Relaxed surfaces of Ge3N4 (Cm)

Miller indices refer to the conventional cell with roughly a = 26.7 Å, b = 3.1 Å, c = 5.1 Å, beta = 96.2°. A slab's termination, or an adsorbate's site, needn't be the most stable one. Unless it was free, the lattice is the bulk crystal's, which may come from another functional.

A (001) slab (18 Ge and 24 N atoms), relaxed in r2SCAN with the first 16 atoms held:
42
Lattice="3.0719 0 0 1.536 13.1979 0 0 0 29.0313" pbc="T T F"
Ge 3.072 10.297 11.947
Ge 3.072 12.756 12.017
Ge 3.072 5.312 12.676
N 3.072 0.151 12.848
N 3.072 3.332 12.85
N 1.536 5.972 13.43
N 3.072 9.705 13.712
N 3.072 3.053 14.036
Ge 3.072 1.126 14.417
Ge 1.536 9.233 14.621
Ge 1.536 6.817 15.082
N 1.536 0.767 15.348
N 3.072 6.29 15.958
N 1.536 10.185 16.22
Ge 3.072 10.832 17.014
Ge 1.536 0.093 17.084
N 3.072 1.226 5.124
N 3.072 1.4 6.204
Ge 3.072 10.566 7.107
Ge 3.072 4.969 7.357
N 1.536 11.638 7.795
N 1.536 5.46 8.361
N 3.072 9.25 8.603
Ge 1.536 12.511 9.284
Ge 1.536 8.748 9.461
Ge 1.536 6.323 9.998
N 3.072 13.106 10.126
N 3.072 5.782 10.91
N 1.536 9.767 11.089
Ge 3.072 6.72 17.756
N 3.072 0.657 17.97
N 1.536 6.967 18.583
N 3.072 10.132 18.704
N 3.072 4.171 19.41
Ge 3.072 0.345 19.82
Ge 1.536 10.091 19.773
N 3.072 3.808 20.441
N 1.536 0.789 20.657
N 1.536 11.754 20.662
Ge 1.536 7.784 20.758
N 3.072 7.105 21.278
Ge 3.072 12.321 21.887

A (010) slab (42 Ge and 56 N atoms), relaxed in r2SCAN with the first 42 atoms held:
98
Lattice="5.0951 0 0 2.3262 26.2501 0 0 0 23.1158" pbc="T T F"
N 3.518 0.757 10.022
N 1.445 4.257 10.022
Ge 4.85 5.036 10.022
Ge 5.055 7.487 10.022
N 3.323 8.154 10.022
N 4.685 13.532 10.022
Ge 6.341 14.384 10.022
Ge 6.013 16.822 10.022
N 2.611 17.596 10.022
N 4.487 21.227 10.022
Ge 6.215 21.857 10.022
N 6.18 23.843 10.022
N 2.236 24.245 10.022
Ge 2.413 26.201 10.022
N 0.975 0.406 11.558
Ge 2.63 1.259 11.558
Ge 2.303 3.697 11.558
N 3.995 4.471 11.558
N 0.776 8.102 11.558
Ge 2.504 8.732 11.558
N 2.47 10.718 11.558
N 3.62 11.12 11.558
Ge 3.797 13.076 11.558
N 2.134 13.882 11.558
N 5.156 17.382 11.558
Ge 3.466 18.161 11.558
Ge 3.67 20.612 11.558
N 1.939 21.279 11.558
N 3.518 0.757 13.094
N 1.445 4.257 13.094
Ge 4.85 5.036 13.094
Ge 5.055 7.487 13.094
N 3.323 8.154 13.094
N 4.685 13.532 13.094
Ge 6.341 14.384 13.094
Ge 6.013 16.822 13.094
N 2.611 17.596 13.094
N 4.487 21.227 13.094
Ge 6.215 21.857 13.094
N 6.18 23.843 13.094
N 2.236 24.245 13.094
Ge 2.413 26.201 13.094
N 3.497 11.214 3.958
N 4.205 24.096 4.311
N 3.515 11.169 5.051
N 3.531 24.321 5.141
Ge 1.338 13.805 6.634
Ge 0.118 0.799 6.691
Ge 4.817 4.033 6.697
Ge 5.096 8.359 6.659
Ge 5.985 17.978 6.744
Ge 6.213 21.161 6.65
N 3.52 0.256 6.946
N 1.433 4.545 6.92
N 3.362 7.967 6.903
N 2.598 17.441 6.911
N 4.519 21.686 6.936
N 4.69 14.09 6.954
Ge 2.692 0.388 8.437
Ge 2.269 4.414 8.409
Ge 2.525 8.079 8.392
Ge 3.859 13.8 8.423
Ge 3.433 17.486 8.406
Ge 3.679 21.51 8.417
N 0.921 0.477 8.494
N 4.042 4.363 8.506
N 0.754 8.15 8.499
N 2.087 13.803 8.496
N 5.206 17.531 8.519
N 1.918 21.301 8.483
N 0.921 0.477 14.622
N 4.042 4.363 14.61
N 0.754 8.15 14.617
N 2.087 13.803 14.62
N 5.206 17.531 14.596
N 1.918 21.301 14.633
Ge 2.692 0.388 14.678
Ge 2.269 4.414 14.707
Ge 2.525 8.079 14.724
Ge 3.859 13.8 14.693
Ge 3.433 17.486 14.71
Ge 3.679 21.51 14.699
N 3.52 0.256 16.17
N 1.433 4.545 16.196
N 3.362 7.967 16.213
N 4.69 14.09 16.162
N 2.598 17.441 16.205
N 4.519 21.686 16.18
Ge 0.118 0.799 16.424
Ge 4.817 4.033 16.419
Ge 5.985 17.978 16.372
Ge 5.096 8.359 16.457
Ge 1.338 13.805 16.482
Ge 6.213 21.161 16.466
N 3.531 24.321 17.975
N 3.515 11.169 18.065
N 4.205 24.096 18.805
N 3.497 11.214 19.158

A (001) slab (18 Ge and 24 N atoms), relaxed in r2SCAN with the first 22 atoms held:
42
Lattice="3.0719 0 0 1.536 13.1979 0 0 0 30.7375" pbc="T T F"
N 3.072 3.332 11.155
N 1.536 5.972 11.735
N 3.072 9.705 12.017
N 3.072 3.053 12.341
Ge 3.072 1.126 12.723
Ge 1.536 9.233 12.926
Ge 1.536 6.817 13.387
N 1.536 0.767 13.654
N 3.072 6.29 14.263
N 1.536 10.185 14.526
Ge 3.072 10.832 15.32
Ge 1.536 0.093 15.389
Ge 3.072 5.846 16.048
N 3.072 0.685 16.22
N 3.072 3.867 16.222
N 1.536 6.506 16.802
N 3.072 10.24 17.084
N 3.072 3.587 17.408
Ge 3.072 1.661 17.79
Ge 1.536 9.768 17.993
Ge 1.536 7.351 18.454
N 1.536 1.301 18.721
N 3.072 9.544 6.773
Ge 1.536 9.451 7.6
Ge 1.536 6.538 8.311
N 3.072 5.899 9.203
N 1.536 9.694 9.461
Ge 3.072 12.979 10.135
Ge 3.072 10.369 10.269
Ge 3.072 5.327 10.964
N 3.072 0.104 11.192
N 3.072 6.721 19.27
N 1.536 10.772 19.555
Ge 3.072 4.929 19.793
N 1.536 4.228 20.284
Ge 1.536 0.626 20.475
Ge 3.072 11.224 20.553
N 3.072 1.23 21.287
Ge 3.071 2.391 22.723
N 3.083 6.043 23.002
N 1.535 2.813 23.442
N 3.082 6.272 24.07

A (40-1) slab (18 Ge and 24 N atoms), relaxed in r2SCAN with the first 18 atoms held:
42
Lattice="3.0719 0 0 1.536 15.8053 0 0 0 26.3695" pbc="T T F"
N 3.072 4.554 10.777
Ge 1.536 11.76 10.957
Ge 1.536 0.328 11.218
Ge 3.072 7.159 11.181
N 3.072 0.25 12.235
N 1.536 7.183 12.183
N 1.536 11.465 12.795
Ge 3.072 11.452 13.819
Ge 1.536 6.772 13.993
Ge 1.536 15.798 14.065
N 3.072 2.69 14.277
N 3.072 5.806 14.328
N 3.072 14.925 14.549
N 3.072 9.867 14.793
N 3.072 1.715 15.008
Ge 1.536 8.922 15.188
Ge 3.072 4.321 15.412
Ge 3.072 13.295 15.449
Ge 3.072 10.274 6.83
Ge 1.536 3.391 6.896
N 1.536 10.033 7.925
N 3.072 3.158 7.993
N 1.536 14.596 8.676
Ge 3.072 14.263 9.507
Ge 1.536 9.606 9.723
Ge 3.072 2.796 9.785
N 3.072 5.523 10.062
N 3.072 8.607 10.065
N 1.536 1.979 10.349
N 3.072 12.696 10.565
N 1.536 4.328 16.426
N 1.536 13.197 16.465
N 1.536 8.676 17.044
Ge 3.072 9.227 17.929
N 3.072 11.092 17.889
Ge 1.536 12.147 18.057
Ge 1.536 4.703 18.221
N 1.535 0.332 18.393
N 1.535 1.425 18.361
N 3.072 4.897 19.039
N 3.072 8.538 19.622
Ge 1.536 8.008 20.621

A (20-1) slab (18 Ge and 24 N atoms), relaxed in r2SCAN with the first 14 atoms held:
42
Lattice="3.0719 0 0 1.536 13.6395 0 0 0 27.6305" pbc="T T F"
Ge 3.072 11.712 11.853
N 3.072 8.25 12.293
Ge 1.536 5.06 12.492
N 1.536 11.954 12.844
Ge 1.536 7.474 12.962
N 3.072 4.245 13.11
N 3.072 1.268 14.028
Ge 3.072 3.17 14.602
Ge 1.536 12.277 14.664
N 1.536 7.764 14.8
N 3.072 0.568 15.026
N 3.072 11.597 15.395
N 1.536 3.503 15.547
Ge 3.072 8.069 15.778
Ge 3.072 12.035 6.596
Ge 1.536 6.939 7.086
N 3.072 2.992 7.308
N 1.536 12.855 7.576
N 3.072 10.396 7.738
Ge 1.536 9.374 7.979
N 3.072 6.357 8.161
N 3.072 2.486 8.277
Ge 1.536 12.833 9.307
Ge 3.072 5.863 9.844
N 1.536 9.136 9.911
N 3.072 12.865 10.335
N 1.536 5.105 10.585
Ge 3.072 9.452 10.861
Ge 3.072 10.304 16.759
N 3.072 6.674 16.984
Ge 1.536 3.695 17.438
Ge 3.072 0.931 17.683
N 1.536 10.375 17.81
N 1.536 0.106 17.879
N 3.072 2.794 17.929
Ge 1.536 6.179 17.873
Ge 1.536 9.3 19.335
N 1.536 7.228 19.414
N 3.072 9.279 20.277
Ge 3.072 7.283 20.743
N 1.536 12.32 20.737
N 1.536 13.262 21.29

A (20-1) slab (18 Ge and 24 N atoms), relaxed in r2SCAN with the first 14 atoms held:
42
Lattice="3.0719 0 0 1.536 13.6395 0 0 0 27.6305" pbc="T T F"
Ge 3.072 11.712 11.853
N 3.072 8.25 12.293
Ge 1.536 5.06 12.492
N 1.536 11.954 12.844
Ge 1.536 7.474 12.962
N 3.072 4.245 13.11
N 3.072 1.268 14.028
Ge 3.072 3.17 14.602
Ge 1.536 12.277 14.664
N 1.536 7.764 14.8
N 3.072 0.568 15.026
N 3.072 11.597 15.395
N 1.536 3.503 15.547
Ge 3.072 8.069 15.778
Ge 3.072 12.032 6.597
Ge 1.536 6.937 7.083
N 3.072 3.001 7.219
N 1.536 12.853 7.575
N 3.072 10.395 7.737
Ge 1.536 9.371 7.979
N 3.072 2.514 8.198
N 3.072 6.355 8.16
Ge 1.536 12.833 9.306
Ge 3.072 5.855 9.839
N 1.536 9.136 9.911
N 3.072 12.865 10.334
N 1.536 5.104 10.583
Ge 3.072 9.451 10.862
Ge 3.072 10.304 16.759
N 3.072 6.672 16.981
Ge 1.536 3.692 17.438
Ge 3.072 0.928 17.679
N 1.536 10.373 17.81
N 1.536 0.104 17.879
N 3.072 2.792 17.928
Ge 1.536 6.176 17.871
Ge 1.536 9.298 19.335
N 1.536 7.226 19.412
N 3.072 9.276 20.276
Ge 3.072 7.28 20.742
N 1.536 12.311 20.735
N 1.536 13.249 21.296
